Relaxed crystal structures

K3Cu2O4 (Cmcm), relaxed in HSE06:
{"group": "Cmcm", "cell": {"a": 6.121, "b": 9.067, "c": 10.862}, "sites": [["K", "4c", 0, 0.6866, 0.25], ["K", "8f", 0, 0.3473, 0.0668], ["Cu", "4a", 0, 0, 0], ["Cu", "4c", 0, 0.0601, 0.25], ["O", "16h", 0.2031, 0.0614, 0.1125]]}

Cs12Cu11O12 (C2), relaxed in r2SCAN:
{"group": "C2", "cell": {"a": 17.882, "b": 10.577, "c": 11.26, "beta": 121.83}, "sites": [["Cu", "2a", 0, -0.019, 0], ["O", "2a", 0, 0.1553, 0], ["O", "4c", 0.0609, -0.1, 0.1761], ["O", "4c", 0.1549, 0.1185, 0.4645], ["O", "4c", 0.2363, -0.1296, 0.7253], ["O", "4c", 0.3271, 0.1213, 0.9835], ["O", "4c", 0.4087, -0.1268, 0.2448], ["O", "2b", 0, 0.627, 0.5], ["Cu", "4c", 0.1089, 0.0035, 0.3238], ["Cu", "4c", 0.1951, -0.0064, 0.593], ["Cu", "4c", 0.2815, -0.0041, 0.8542], ["Cu", "4c", 0.3673, -0.0031, 0.1138], ["Cu", "4c", 0.4543, 0.0006, 0.3716], ["Cs", "2a", 0, 0.6659, 0], ["Cs", "4c", 0.0788, 0.3156, 0.2393], ["Cs", "4c", 0.169, 0.6773, 0.5049], ["Cs", "4c", 0.2529, 0.3112, 0.7484], ["Cs", "4c", 0.3349, 0.6815, -0.0061], ["Cs", "4c", 0.4182, 0.3148, 0.2417], ["Cs", "2b", 0, 0.1858, 0.5]]}

Cs14Cu11O13 (C2), relaxed in r2SCAN:
{"group": "C2", "cell": {"a": 19.502, "b": 10.617, "c": 12.845, "beta": 129.41}, "sites": [["Cu", "2a", 0, -0.019, 0], ["O", "2a", 0, 0.1505, 0], ["O", "4c", 0.0849, -0.1334, 0.0185], ["O", "4c", 0.2522, 0.1002, 0.1227], ["O", "4c", 0.413, -0.139, 0.2097], ["O", "4c", 0.5692, 0.1082, 0.2952], ["O", "4c", 0.7227, -0.143, 0.3724], ["O", "4c", 0.8549, 0.1219, 0.4222], ["Cu", "4c", 0.1689, -0.018, 0.071], ["Cu", "4c", 0.3325, -0.0192, 0.1661], ["Cu", "4c", 0.4905, -0.0145, 0.2539], ["Cu", "4c", 0.645, -0.019, 0.333], ["Cu", "4c", 0.7956, -0.0132, 0.4014], ["Cs", "2a", 0, 0.6435, 0], ["Cs", "4c", 0.1377, 0.3116, 0.0682], ["Cs", "4c", 0.2824, 0.6646, 0.1423], ["Cs", "4c", 0.4398, 0.3047, 0.2231], ["Cs", "4c", 0.5677, 0.6728, 0.2869], ["Cs", "4c", 0.7089, 0.2988, 0.3443], ["Cs", "4c", 0.8331, 0.6518, 0.4093], ["Cs", "2b", 0, 0.2738, 0.5]]}

Cs14Cu11O13 (P1), relaxed in r2SCAN:
{"group": "P1", "cell": {"a": 11.109, "b": 11.416, "c": 12.652, "alpha": 124.38, "beta": 123.66, "gamma": 54.69}, "sites": [["Cu", "1a", 0.999, 0.037, 0.009], ["Cu", "1a", 0.1662, 0.1886, 0.0867], ["Cu", "1a", 0.3085, 0.3337, 0.1368], ["Cu", "1a", 0.4547, 0.4955, 0.2346], ["Cu", "1a", 0.6143, 0.65, 0.3373], ["Cu", "1a", 0.7655, 0.7847, 0.3872], ["Cu", "1a", 0.9054, 0.9282, 0.4398], ["Cu", "1a", 0.0531, 0.0877, 0.5348], ["Cu", "1a", 0.2033, 0.244, 0.6278], ["Cu", "1a", 0.3572, 0.3779, 0.6843], ["Cu", "1a", 0.5288, 0.5024, 0.7349], ["O", "1a", 0.1641, 0.8515, -0.0032], ["O", "1a", 0.8081, 0.0334, 0.9609], ["O", "1a", 0.9653, 0.2488, 0.0624], ["O", "1a", 0.3645, 0.1361, 0.1071], ["O", "1a", 0.2482, 0.5332, 0.1676], ["O", "1a", 0.6634, 0.4543, 0.3058], ["O", "1a", 0.5653, 0.8443, 0.3645], ["O", "1a", 0.964, 0.7282, 0.4062], ["O", "1a", 0.8469, 0.1298, 0.4802], ["O", "1a", 0.2584, 0.0432, 0.5879], ["O", "1a", 0.1553, 0.4414, 0.6636], ["O", "1a", 0.5601, 0.3132, 0.7091], ["O", "1a", 0.4993, 0.6825, 0.7569], ["Cs", "1a", 0.6386, 0.3509, 0.0018], ["Cs", "1a", 0.4593, 0.8108, 0.0566], ["Cs", "1a", 0.9314, 0.5731, 0.1194], ["Cs", "1a", 0.7393, 0.1144, 0.192], ["Cs", "1a", 0.2364, 0.9102, 0.2852], ["Cs", "1a", 0.0002, 0.3954, 0.3609], ["Cs", "1a", 0.5108, 0.1717, 0.4066], ["Cs", "1a", 0.2934, 0.6913, 0.481], ["Cs", "1a", 0.7595, 0.4656, 0.5777], ["Cs", "1a", 0.609, 0.9933, 0.6679], ["Cs", "1a", 0.1193, 0.7447, 0.7098], ["Cs", "1a", 0.8874, 0.1959, 0.771], ["Cs", "1a", 0.4285, -0.0075, 0.849], ["Cs", "1a", 0.0794, 0.6283, 0.9227]]}

Cs14Cu11O13 (C2), relaxed in r2SCAN:
{"group": "C2", "cell": {"a": 10.97, "b": 10.586, "c": 18.524, "beta": 108.54}, "sites": [["Cu", "2a", 0, -0.019, 0], ["O", "2a", 0, 0.1523, 0], ["O", "4c", 0.138, -0.1343, 0.0491], ["O", "4c", 0.382, 0.0987, 0.133], ["O", "4c", 0.613, -0.1477, 0.216], ["O", "4c", 0.8467, 0.1038, 0.282], ["O", "4c", 0.0843, -0.1429, 0.3573], ["O", "4c", 0.2781, 0.1312, 0.4301], ["Cu", "4c", 0.2593, -0.0186, 0.0911], ["Cu", "4c", 0.4955, -0.0251, 0.1745], ["Cu", "4c", 0.7295, -0.0213, 0.2484], ["Cu", "4c", 0.9636, -0.0215, 0.3189], ["Cu", "4c", 0.1914, -0.0094, 0.3975], ["Cs", "2a", 0, 0.6425, 0], ["Cs", "4c", 0.2115, 0.3089, 0.0718], ["Cs", "4c", 0.412, 0.6638, 0.1348], ["Cs", "4c", 0.6213, 0.2935, 0.2065], ["Cs", "4c", 0.8402, 0.6674, 0.2868], ["Cs", "4c", 0.0548, 0.2957, 0.358], ["Cs", "4c", 0.2544, 0.6489, 0.4215], ["Cs", "2b", 0, 0.7878, 0.5]]}
